Relaxed structures from a DFT study of these cases:
- the reaction Fe* + 2 Cl* + H2(g) → Fe vacancy + FeHCl(g) + HCl(g) at a top Fe atom (originally bonded to 5 Cl) on FeCl2(10-14)
- the etch reaction FeCl2(s) + H2(g) → FeHCl(g) + HCl(g) of bulk FeCl2 (C2/m)
- a top Fe atom (originally bonded to 5 Cl) carrying 1 H (the surface has 1 Cl fewer) on FeCl2(10-14)
- the reaction Fe* + 2 Cl* → Fe vacancy + FeCl2(g) at a top Fe atom (originally bonded to 5 Cl) on FeCl2(10-14)
- the reaction Fe* + Cl* + H2(g) → FeH* + HCl(g) at a top Fe atom (originally bonded to 5 Cl) on FeCl2(10-14)
- the reaction FeH* + Cl* → Fe vacancy + FeHCl(g) at a top Fe atom (originally bonded to 5 Cl) on FeCl2(10-14)

They can include metastable forms and reference structures, such as a clean host or a free molecule. Learned potentials proposed many of the starting structures, and made any amorphous part.

A slab (48 Cl and 24 Fe atoms, net moment 96 μB), relaxed in r2SCAN+rVV10 with the first 18 atoms held:
72
Lattice="12.7054 0 0 4.7494 11.7843 0 0 0 27.5" pbc="T T F"
Cl 12.694 0.236 6
Cl 2.897 2.197 6.006
Cl 5.807 4.163 6.002
Cl 8.714 6.128 6.001
Cl 11.624 8.093 6
Cl 14.535 10.052 6.007
Cl 7.803 0.85 6.391
Cl 10.709 2.814 6.392
Cl 13.62 4.779 6.391
Cl 3.822 6.742 6.392
Cl 6.731 8.708 6.392
Cl 9.64 10.672 6.392
Fe 10.369 0.434 6.54
Fe 13.275 2.403 6.539
Fe 3.48 4.364 6.538
Fe 6.388 6.33 6.539
Fe 9.296 8.295 6.538
Fe 12.207 10.258 6.539
Cl 10.169 0.486 8.922
Fe 7.783 0.962 8.864
Cl 5.403 1.409 8.902
Cl 13.081 2.449 8.921
Fe 10.695 2.924 8.865
Cl 8.315 3.377 8.902
Cl 3.284 4.413 8.921
Fe 13.607 4.888 8.864
Cl 11.223 5.339 8.903
Cl 6.194 6.381 8.92
Fe 3.808 6.852 8.868
Cl 14.133 7.302 8.902
Cl 9.1 8.339 8.92
Fe 6.717 8.822 8.862
Cl 4.333 9.268 8.901
Cl 12.013 10.306 8.922
Fe 9.63 10.776 8.864
Cl 7.248 11.234 8.904
Cl 2.892 1.857 11.348
Cl 5.798 3.824 11.345
Cl 8.712 5.788 11.349
Cl 11.617 7.751 11.348
Cl 14.526 9.715 11.349
Cl 4.732 11.681 11.348
Cl 7.788 1.024 11.364
Fe 5.351 1.432 11.404
Cl 10.692 2.986 11.366
Fe 8.254 3.403 11.403
Cl 13.607 4.947 11.365
Fe 11.17 5.361 11.403
Cl 3.808 6.915 11.366
Fe 14.076 7.325 11.4
Cl 6.715 8.877 11.363
Fe 4.276 9.292 11.4
Cl 9.627 10.839 11.364
Fe 7.192 11.254 11.405
Fe 12.711 0.094 13.73
Fe 2.916 2.052 13.733
Fe 5.83 4.016 13.729
Fe 8.733 5.985 13.733
Fe 11.644 7.958 13.732
Fe 14.56 9.906 13.733
Cl 5.254 1.485 13.876
Cl 8.162 3.451 13.879
Cl 11.07 5.421 13.877
Cl 13.979 7.382 13.876
Cl 4.188 9.343 13.877
Cl 7.093 11.309 13.878
Cl 10.485 0.36 14.268
Cl 13.394 2.325 14.27
Cl 3.6 4.288 14.26
Cl 6.506 6.255 14.264
Cl 9.414 8.221 14.257
Cl 12.328 10.187 14.261

A slab (47 Cl, 24 Fe and 1 H atoms, net moment 96 μB), relaxed in r2SCAN+rVV10 with the first 18 atoms held:
72
Lattice="12.7054 0 0 4.7494 11.7843 0 0 0 27.5" pbc="T T F"
Cl 12.694 0.236 6
Cl 2.897 2.197 6.006
Cl 5.807 4.163 6.002
Cl 8.714 6.128 6.001
Cl 11.624 8.093 6
Cl 14.535 10.052 6.007
Cl 7.803 0.85 6.391
Cl 10.709 2.814 6.392
Cl 13.62 4.779 6.391
Cl 3.822 6.742 6.392
Cl 6.731 8.708 6.392
Cl 9.64 10.672 6.392
Fe 10.369 0.434 6.54
Fe 13.275 2.403 6.539
Fe 3.48 4.364 6.538
Fe 6.388 6.33 6.539
Fe 9.296 8.295 6.538
Fe 12.207 10.258 6.539
Cl 10.183 0.481 8.921
Fe 7.803 0.948 8.857
Cl 5.416 1.397 8.914
Cl 13.071 2.458 8.917
Fe 10.685 2.931 8.868
Cl 8.311 3.367 8.899
Cl 3.276 4.41 8.915
Fe 13.595 4.897 8.863
Cl 11.213 5.346 8.908
Cl 6.194 6.381 8.92
Fe 3.8 6.842 8.874
Cl 14.13 7.309 8.913
Cl 9.104 8.332 8.921
Fe 6.731 8.811 8.867
Cl 12.027 10.293 8.921
Fe 9.646 10.77 8.87
Cl 7.253 11.22 8.868
Cl 4.353 9.267 8.969
Cl 2.921 1.856 11.282
Cl 5.794 3.84 11.316
Fe 7.205 11.232 11.339
Cl 4.774 11.723 11.316
Cl 7.8 1.014 11.357
Fe 5.367 1.431 11.421
Cl 10.686 2.984 11.368
Fe 8.226 3.394 11.413
Cl 13.584 4.941 11.358
Fe 11.152 5.373 11.415
Cl 8.696 5.784 11.36
Cl 3.796 6.854 11.354
Fe 14.079 7.319 11.427
Cl 11.621 7.764 11.36
Cl 6.729 8.883 11.398
Cl 14.563 9.719 11.379
Cl 9.619 10.812 11.356
Fe 4.292 9.229 11.481
Fe 12.906 0.864 13.461
Fe 2.621 2.018 13.651
Fe 5.735 3.941 13.701
Fe 8.703 5.964 13.75
Fe 11.683 8.011 13.74
Cl 5.198 1.497 13.821
H 13.602 2.362 13.813
Fe 14.722 10.02 13.76
Cl 8.114 3.422 13.872
Cl 11.035 5.39 13.874
Cl 13.944 7.332 13.876
Cl 4.176 9.16 13.86
Cl 7.025 11.446 13.904
Cl 3.422 4.194 14.142
Cl 6.452 6.175 14.26
Cl 9.441 8.214 14.265
Cl 12.485 10.24 14.279
Cl 10.833 0.448 14.362

A slab (47 Cl, 24 Fe and 1 H atoms, net moment 96 μB), relaxed in r2SCAN+rVV10 with the first 18 atoms held:
72
Lattice="12.7054 0 0 4.7494 11.7843 0 0 0 27.5" pbc="T T F"
Cl 12.694 0.236 6
Cl 2.897 2.197 6.006
Cl 5.807 4.163 6.002
Cl 8.714 6.128 6.001
Cl 11.624 8.093 6
Cl 14.535 10.052 6.007
Cl 7.803 0.85 6.391
Cl 10.709 2.814 6.392
Cl 13.62 4.779 6.391
Cl 3.822 6.742 6.392
Cl 6.731 8.708 6.392
Cl 9.64 10.672 6.392
Fe 10.369 0.434 6.54
Fe 13.275 2.403 6.539
Fe 3.48 4.364 6.538
Fe 6.388 6.33 6.539
Fe 9.296 8.295 6.538
Fe 12.207 10.258 6.539
Cl 10.177 0.49 8.922
Fe 7.799 0.962 8.855
Cl 5.399 1.397 8.941
Cl 13.074 2.454 8.922
Fe 10.684 2.938 8.872
Cl 8.305 3.377 8.895
Cl 3.283 4.417 8.921
Fe 13.603 4.886 8.872
Cl 11.227 5.348 8.918
Cl 6.189 6.367 8.919
Fe 3.817 6.856 8.868
Cl 14.143 7.305 8.921
Cl 9.125 8.322 8.914
Fe 6.738 8.804 8.863
Cl 4.342 9.263 8.879
Cl 12.016 10.306 8.922
Fe 9.628 10.759 8.854
Cl 7.25 11.213 8.908
Cl 6.731 8.858 11.34
Cl 14.583 9.732 11.328
Cl 4.788 11.662 11.344
Cl 7.787 1.025 11.352
Fe 5.327 1.431 11.439
Cl 2.897 1.906 11.356
Cl 10.679 2.989 11.364
Fe 8.223 3.402 11.41
Cl 5.795 3.853 11.352
Cl 13.604 4.954 11.379
Fe 11.171 5.366 11.425
Cl 8.71 5.788 11.366
Cl 3.815 6.903 11.381
Fe 14.078 7.33 11.421
Cl 11.632 7.766 11.356
Fe 4.312 9.247 11.352
Cl 9.61 10.796 11.367
Fe 7.244 11.273 11.421
Fe 12.411 0.025 13.72
Fe 2.776 1.942 13.74
Fe 5.811 3.936 13.732
Fe 11.696 8.064 13.73
Fe 14.708 10.088 13.682
Cl 5.297 1.451 13.823
Fe 8.737 6 13.753
Cl 8.172 3.435 13.884
Cl 11.072 5.445 13.882
Cl 14.002 7.437 13.874
Cl 4.29 9.312 13.892
Cl 7.08 11.371 13.891
H 15.44 11.655 14.056
Cl 13.112 2.174 14.215
Cl 12.463 10.292 14.226
Cl 3.506 4.121 14.264
Cl 6.487 6.182 14.287
Cl 9.454 8.25 14.263

A slab (47 Cl, 24 Fe and 1 H atoms, net moment 88 μB), relaxed in r2SCAN+rVV10 with the first 18 atoms held:
72
Lattice="12.7054 0 0 4.7494 11.7843 0 0 0 27.5" pbc="T T F"
Cl 12.694 0.236 6
Cl 2.897 2.197 6.006
Cl 5.807 4.163 6.002
Cl 8.714 6.128 6.001
Cl 11.624 8.093 6
Cl 14.535 10.052 6.007
Cl 7.803 0.85 6.391
Cl 10.709 2.814 6.392
Cl 13.62 4.779 6.391
Cl 3.822 6.742 6.392
Cl 6.731 8.708 6.392
Cl 9.64 10.672 6.392
Fe 10.369 0.434 6.54
Fe 13.275 2.403 6.539
Fe 3.48 4.364 6.538
Fe 6.388 6.33 6.539
Fe 9.296 8.295 6.538
Fe 12.207 10.258 6.539
Cl 10.164 0.495 8.921
Fe 7.775 0.973 8.867
Cl 5.398 1.407 8.896
Cl 13.072 2.452 8.921
Fe 10.686 2.931 8.869
Cl 8.307 3.387 8.905
Cl 3.282 4.416 8.923
Fe 13.601 4.89 8.869
Cl 11.223 5.347 8.915
Cl 6.186 6.364 8.919
Fe 3.809 6.848 8.865
Cl 14.141 7.304 8.927
Cl 9.116 8.334 8.917
Fe 6.728 8.801 8.871
Cl 4.342 9.259 8.859
Cl 12.026 10.306 8.92
Fe 9.648 10.77 8.852
Cl 7.25 11.216 8.926
Cl 2.876 1.88 11.326
Fe 4.317 9.279 11.325
Cl 14.578 9.726 11.342
Cl 9.648 10.838 11.349
Cl 4.747 11.658 11.334
Cl 7.772 1.031 11.36
Fe 5.311 1.434 11.41
Cl 10.683 2.988 11.368
Fe 8.243 3.405 11.409
Cl 5.78 3.823 11.361
Cl 13.599 4.95 11.372
Fe 11.162 5.369 11.419
Cl 8.703 5.794 11.361
Cl 3.815 6.928 11.389
Fe 14.073 7.328 11.442
Cl 11.628 7.77 11.36
Cl 6.718 8.83 11.351
Fe 7.216 11.239 11.424
Fe 2.833 1.948 13.702
Fe 5.776 3.98 13.749
Fe 8.743 6.012 13.745
Fe 11.723 8.053 13.733
Fe 14.704 10.175 13.684
Fe 17.183 11.769 13.719
Cl 7.125 11.274 13.802
Cl 5.222 1.465 13.872
Cl 8.133 3.437 13.878
Cl 11.057 5.415 13.875
Cl 13.981 7.386 13.883
H 15.45 11.743 13.928
Cl 4.226 9.375 13.951
Cl 13.21 2.113 14.213
Cl 3.513 4.18 14.271
Cl 6.498 6.226 14.276
Cl 9.486 8.25 14.273
Cl 12.491 10.304 14.262

A slab (47 Cl, 24 Fe and 1 H atoms, net moment 88 μB), relaxed in r2SCAN+rVV10 with the first 18 atoms held:
72
Lattice="12.7054 0 0 4.7494 11.7843 0 0 0 27.5" pbc="T T F"
Cl 12.694 0.236 6
Cl 2.897 2.197 6.006
Cl 5.807 4.163 6.002
Cl 8.714 6.128 6.001
Cl 11.624 8.093 6
Cl 14.535 10.052 6.007
Cl 7.803 0.85 6.391
Cl 10.709 2.814 6.392
Cl 13.62 4.779 6.391
Cl 3.822 6.742 6.392
Cl 6.731 8.708 6.392
Cl 9.64 10.672 6.392
Fe 10.369 0.434 6.54
Fe 13.275 2.403 6.539
Fe 3.48 4.364 6.538
Fe 6.388 6.33 6.539
Fe 9.296 8.295 6.538
Fe 12.207 10.258 6.539
Cl 10.175 0.492 8.925
Fe 7.778 0.962 8.862
Cl 5.385 1.405 8.869
Cl 13.071 2.443 8.923
Fe 10.688 2.933 8.857
Cl 8.302 3.375 8.889
Cl 3.285 4.423 8.919
Fe 13.609 4.892 8.86
Cl 11.228 5.348 8.888
Cl 6.193 6.366 8.911
Fe 3.803 6.875 8.891
Cl 14.139 7.317 8.87
Cl 9.133 8.329 8.914
Fe 6.76 8.772 8.856
Cl 12.002 10.311 8.92
Fe 9.612 10.783 8.87
Cl 7.195 11.194 8.93
Cl 4.39 9.318 8.976
Cl 7.752 1.014 11.345
Cl 2.822 1.776 11.276
Cl 10.692 2.998 11.34
Cl 5.774 3.798 11.328
Cl 13.619 4.978 11.345
Cl 8.715 5.778 11.338
Cl 11.651 7.769 11.333
Cl 14.639 9.736 11.277
Cl 9.565 10.831 11.346
Fe 5.295 1.402 11.359
Fe 8.244 3.388 11.386
Fe 11.18 5.377 11.385
Cl 3.836 6.947 11.35
Fe 14.128 7.361 11.37
Cl 6.809 8.768 11.371
Fe 4.465 9.387 11.433
Fe 6.996 11.168 11.407
H 5.089 11.201 11.658
Fe 0.084 0.011 13.348
Fe 2.906 2.072 13.636
Fe 14.567 9.898 13.64
Fe 5.814 4.019 13.709
Fe 8.747 5.977 13.721
Fe 11.668 7.949 13.714
Cl 10.563 0.373 13.798
Cl 5.221 1.484 13.838
Cl 4.202 9.29 13.848
Cl 7.103 11.259 13.845
Cl 8.152 3.439 13.853
Cl 11.083 5.411 13.857
Cl 13.999 7.384 13.85
Cl 13.355 2.267 13.983
Cl 3.577 4.287 14.23
Cl 12.371 10.194 14.243
Cl 6.52 6.242 14.265
Cl 9.442 8.213 14.254

A slab (47 Cl, 24 Fe and 1 H atoms, net moment 94 μB), relaxed in r2SCAN+rVV10 with the first 18 atoms held:
72
Lattice="12.7054 0 0 4.7494 11.7843 0 0 0 27.5" pbc="T T F"
Cl 12.694 0.236 6
Cl 2.897 2.197 6.006
Cl 5.807 4.163 6.002
Cl 8.714 6.128 6.001
Cl 11.624 8.093 6
Cl 14.535 10.052 6.007
Cl 7.803 0.85 6.391
Cl 10.709 2.814 6.392
Cl 13.62 4.779 6.391
Cl 3.822 6.742 6.392
Cl 6.731 8.708 6.392
Cl 9.64 10.672 6.392
Fe 10.369 0.434 6.54
Fe 13.275 2.403 6.539
Fe 3.48 4.364 6.538
Fe 6.388 6.33 6.539
Fe 9.296 8.295 6.538
Fe 12.207 10.258 6.539
Cl 14.096 7.322 8.763
Cl 10.167 0.491 8.928
Fe 7.777 0.973 8.868
Cl 5.398 1.411 8.879
Cl 13.075 2.461 8.931
Fe 10.691 2.932 8.871
Cl 8.312 3.386 8.9
Cl 3.26 4.438 8.925
Fe 13.595 4.896 8.859
Cl 11.227 5.353 8.922
Cl 6.179 6.38 8.916
Fe 3.793 6.882 8.854
Cl 9.106 8.344 8.916
Fe 6.705 8.812 8.87
Cl 4.32 9.283 8.911
Cl 12.012 10.311 8.922
Fe 9.623 10.779 8.852
Cl 7.226 11.227 8.938
Fe 14.101 7.366 11.148
Cl 2.884 1.889 11.309
Cl 5.794 3.834 11.327
Cl 6.734 8.845 11.347
Cl 7.771 1.036 11.363
Fe 5.313 1.453 11.383
Cl 10.692 3.014 11.369
Fe 8.255 3.408 11.397
Cl 13.605 5.051 11.418
Fe 11.159 5.396 11.43
Cl 8.711 5.808 11.352
Cl 3.78 6.939 11.353
Cl 11.664 7.802 11.39
Fe 4.346 9.318 11.401
Cl 14.493 9.693 11.422
Cl 9.631 10.855 11.352
Fe 7.183 11.275 11.442
Cl 4.721 11.681 11.496
Fe 2.826 1.96 13.696
Fe 5.736 3.991 13.717
Fe 8.646 5.955 13.729
Fe 11.472 7.716 13.726
Fe 14.829 9.938 13.719
Cl 7.163 11.288 13.844
Cl 5.23 1.497 13.862
Cl 8.117 3.469 13.874
Cl 11.035 5.368 13.925
Cl 4.344 9.281 13.898
Fe 17.376 11.687 13.945
Cl 10.35 0.348 14.22
Cl 13.304 2.217 14.181
Cl 3.495 4.235 14.207
Cl 6.41 6.23 14.228
Cl 9.314 8.199 14.247
Cl 13.334 8.495 14.759
H 4.801 11.553 15.439

A slab (46 Cl and 23 Fe atoms, net moment 92 μB), relaxed in r2SCAN+rVV10 with the first 18 atoms held:
69
Lattice="12.7054 0 0 4.7494 11.7843 0 0 0 27.5" pbc="T T F"
Cl 12.694 0.236 6
Cl 2.897 2.197 6.006
Cl 5.807 4.163 6.002
Cl 8.714 6.128 6.001
Cl 11.624 8.093 6
Cl 14.535 10.052 6.007
Cl 7.803 0.85 6.391
Cl 10.709 2.814 6.392
Cl 13.62 4.779 6.391
Cl 3.822 6.742 6.392
Cl 6.731 8.708 6.392
Cl 9.64 10.672 6.392
Fe 10.369 0.434 6.54
Fe 13.275 2.403 6.539
Fe 3.48 4.364 6.538
Fe 6.388 6.33 6.539
Fe 9.296 8.295 6.538
Fe 12.207 10.258 6.539
Fe 7.778 0.952 8.844
Fe 13.626 4.88 8.845
Cl 10.166 0.476 8.92
Cl 13.099 2.435 8.914
Fe 10.72 2.913 8.851
Cl 8.331 3.37 8.899
Cl 3.308 4.418 8.917
Cl 11.229 5.336 8.894
Cl 6.196 6.369 8.927
Fe 3.814 6.866 8.861
Cl 14.137 7.289 8.936
Cl 9.108 8.329 8.928
Fe 6.72 8.805 8.905
Cl 4.354 9.261 8.939
Cl 12 10.289 8.925
Fe 9.613 10.773 8.857
Cl 5.42 1.386 8.96
Cl 7.243 11.203 8.966
Cl 7.783 1.005 11.349
Cl 2.986 1.957 11.296
Cl 10.732 2.946 11.338
Cl 13.614 4.921 11.324
Cl 14.513 9.731 11.295
Fe 8.317 3.385 11.38
Cl 5.844 3.839 11.363
Fe 11.185 5.322 11.37
Cl 8.732 5.776 11.352
Cl 3.821 6.963 11.383
Cl 11.653 7.732 11.401
Cl 6.725 8.88 11.429
Cl 9.577 10.862 11.394
Cl 4.814 11.684 11.45
Fe 14.101 7.327 11.478
Fe 4.304 9.378 11.492
Fe 7.15 11.31 11.534
Fe 5.362 1.463 11.578
Fe 3.567 1.719 13.517
Fe 14.545 9.195 13.54
Fe 5.893 3.677 13.669
Fe 8.669 5.872 13.746
Cl 8.326 3.37 13.834
Fe 11.633 7.741 13.773
Cl 11.065 5.316 13.867
Cl 4.03 9.353 13.949
Cl 5.781 1.258 14.021
Cl 13.98 6.95 13.951
Cl 7.255 11.571 13.966
Cl 6.417 5.952 14.283
Cl 9.397 8.081 14.286
Cl 3.612 3.82 14.367
Cl 12.542 9.886 14.377

A slab (46 Cl and 23 Fe atoms, net moment 92 μB), relaxed in r2SCAN+rVV10 with the first 18 atoms held:
69
Lattice="12.7054 0 0 4.7494 11.7843 0 0 0 27.5" pbc="T T F"
Cl 12.694 0.236 6
Cl 2.897 2.197 6.006
Cl 5.807 4.163 6.002
Cl 8.714 6.128 6.001
Cl 11.624 8.093 6
Cl 14.535 10.052 6.007
Cl 7.803 0.85 6.391
Cl 10.709 2.814 6.392
Cl 13.62 4.779 6.391
Cl 3.822 6.742 6.392
Cl 6.731 8.708 6.392
Cl 9.64 10.672 6.392
Fe 10.369 0.434 6.54
Fe 13.275 2.403 6.539
Fe 3.48 4.364 6.538
Fe 6.388 6.33 6.539
Fe 9.296 8.295 6.538
Fe 12.207 10.258 6.539
Cl 8.298 3.421 8.705
Fe 7.774 0.982 8.832
Fe 13.641 4.878 8.839
Cl 10.149 0.506 8.915
Cl 13.079 2.45 8.92
Fe 10.706 2.94 8.85
Cl 3.312 4.401 8.924
Cl 11.211 5.357 8.886
Cl 6.186 6.368 8.927
Fe 3.797 6.856 8.867
Cl 14.132 7.278 8.917
Cl 9.092 8.336 8.926
Fe 6.702 8.821 8.914
Cl 4.351 9.252 8.933
Cl 12.015 10.325 8.92
Fe 9.613 10.781 8.891
Cl 5.411 1.425 8.962
Cl 7.24 11.223 9.007
Fe 8.225 3.424 11.063
Cl 7.824 1.09 11.334
Cl 10.606 2.969 11.32
Cl 13.582 4.944 11.314
Fe 11.166 5.309 11.33
Cl 11.65 7.775 11.336
Cl 14.508 9.724 11.268
Cl 2.983 1.925 11.439
Cl 8.679 5.776 11.384
Cl 3.781 6.959 11.377
Cl 6.704 8.829 11.438
Cl 9.62 10.826 11.358
Cl 4.746 11.683 11.42
Fe 5.345 1.411 11.505
Cl 5.887 3.854 11.488
Fe 14.074 7.347 11.521
Fe 4.328 9.415 11.506
Fe 7.1 11.268 11.579
Fe 14.556 9.14 13.496
Fe 2.171 1.923 13.73
Fe 8.767 6.262 13.721
Fe 11.763 7.819 13.657
Fe 5.487 3.567 13.808
Cl 11.001 5.424 13.798
Cl 5.751 1.33 13.906
Cl 4.036 9.326 13.943
Cl 7.3 11.435 13.925
Cl 14.003 6.925 13.98
Cl 12.833 2.492 14.103
Cl 9.477 8.351 14.219
Cl 12.598 9.949 14.32
Cl 3.374 3.873 14.501
Cl 7.167 4.973 14.692

A molecule (1 Cl, 1 Fe and 1 H atoms, net moment 4 μB), relaxed in r2SCAN+rVV10:
3
pbc="F F F"
Fe -0.036 0.172 0.042
H -0.461 1.691 0.299
Cl 0.497 -1.863 -0.341

A molecule (2 Cl and 1 Fe atoms, net moment 4 μB), relaxed in r2SCAN+rVV10:
3
pbc="F F F"
Fe 0.008 0.003 -0.008
Cl -0.008 -1.997 -0.691
Cl 0 1.994 0.699

A slab (46 Cl and 23 Fe atoms, net moment 92 μB), relaxed in r2SCAN+rVV10 with the first 18 atoms held:
69
Lattice="12.7054 0 0 4.7494 11.7843 0 0 0 27.5" pbc="T T F"
Cl 12.694 0.236 6
Cl 2.897 2.197 6.006
Cl 5.807 4.163 6.002
Cl 8.714 6.128 6.001
Cl 11.624 8.093 6
Cl 14.535 10.052 6.007
Cl 7.803 0.85 6.391
Cl 10.709 2.814 6.392
Cl 13.62 4.779 6.391
Cl 3.822 6.742 6.392
Cl 6.731 8.708 6.392
Cl 9.64 10.672 6.392
Fe 10.369 0.434 6.54
Fe 13.275 2.403 6.539
Fe 3.48 4.364 6.538
Fe 6.388 6.33 6.539
Fe 9.296 8.295 6.538
Fe 12.207 10.258 6.539
Fe 7.776 0.951 8.842
Fe 13.624 4.881 8.844
Cl 10.165 0.475 8.92
Cl 13.099 2.435 8.914
Fe 10.72 2.912 8.851
Cl 8.331 3.369 8.896
Cl 3.306 4.421 8.917
Cl 11.227 5.335 8.893
Cl 6.194 6.371 8.928
Fe 3.813 6.869 8.86
Cl 14.135 7.292 8.934
Cl 9.107 8.331 8.929
Fe 6.718 8.809 8.907
Cl 4.353 9.263 8.945
Cl 12 10.289 8.925
Fe 9.612 10.776 8.858
Cl 5.421 1.387 8.963
Cl 7.243 11.205 8.971
Cl 7.781 1.003 11.347
Cl 2.984 1.96 11.296
Cl 10.731 2.945 11.336
Cl 13.612 4.924 11.323
Cl 14.515 9.729 11.305
Fe 8.317 3.381 11.375
Cl 5.842 3.841 11.351
Fe 11.181 5.322 11.369
Cl 8.727 5.772 11.35
Cl 3.814 6.966 11.383
Cl 11.647 7.732 11.404
Cl 6.728 8.884 11.432
Cl 9.579 10.871 11.397
Cl 4.814 11.682 11.441
Fe 14.096 7.325 11.472
Fe 4.306 9.376 11.501
Fe 7.153 11.314 11.543
Fe 5.367 1.477 11.593
Fe 3.588 1.724 13.506
Fe 14.546 9.197 13.555
Fe 5.88 3.633 13.65
Fe 8.656 5.859 13.745
Cl 8.319 3.354 13.826
Fe 11.623 7.735 13.778
Cl 11.056 5.307 13.865
Cl 13.972 6.948 13.947
Cl 5.79 1.229 14.032
Cl 4.032 9.346 13.96
Cl 7.26 11.582 13.969
Cl 6.405 5.922 14.27
Cl 9.386 8.069 14.288
Cl 3.615 3.815 14.371
Cl 12.537 9.878 14.388
